Relaxed point defects in TlPm4Te3 (Cmmm)

Each is one defect in a periodic cell, named by the atoms that it adds and removes. Nearby atoms may have rearranged, and its site needn't be the most stable one. Unless it was free, the lattice is the bulk crystal's, which may come from another functional.

One Tl vacancy (Pm24Te18Tl5), relaxed in r2SCAN+rVV10:
47
Lattice="-8.9577 0 -8.8736 -13.4366 6.298 0 26.8731 0 0" pbc="T T T"
Te -4.5 0 -8.87
Pm 8.953 3.069 -8.87
Pm -4.483 3.229 -8.87
Pm -2.16 0 -6.66
Pm 2.161 0 -6.668
Pm 11.131 0 -6.656
Pm 15.765 0 -6.652
Te -11.197 3.138 -6.668
Te -6.724 3.139 -6.66
Te -2.233 3.149 -6.653
Te 11.203 3.149 -6.653
Te 2.239 3.16 -6.668
Te 6.713 3.159 -6.66
Pm 6.784 0 -6.647
Pm 20.076 0 -6.629
Te 13.469 0 -4.46
Tl 17.913 0 -4.47
Te -4.479 0 -4.437
Tl 0.003 0 -4.404
Te 4.447 0 -4.414
Tl 8.958 0 -4.437
Pm -8.969 3.074 -4.45
Pm 0.011 3.074 -4.424
Pm 8.958 3.079 -4.437
Pm -4.479 3.219 -4.437
Pm 4.468 3.224 -4.45
Pm 13.448 3.224 -4.424
Pm -2.16 0 -2.245
Pm 2.15 0 -2.221
Pm 6.784 0 -2.218
Pm 11.132 0 -2.227
Pm 15.755 0 -2.206
Pm 20.076 0 -2.214
Te -6.724 3.149 -2.221
Te -2.234 3.139 -2.214
Te 2.24 3.138 -2.206
Te 6.712 3.149 -2.221
Te 11.203 3.159 -2.214
Te 15.676 3.16 -2.206
Tl 8.953 0 -0.001
Te 13.437 0 0
Tl 17.921 0 0.001
Te 22.415 0 -0.004
Pm 8.962 3.069 -0.004
Pm 13.437 3.13 0
Pm -4.474 3.229 -0.004
Pm 0 3.168 0
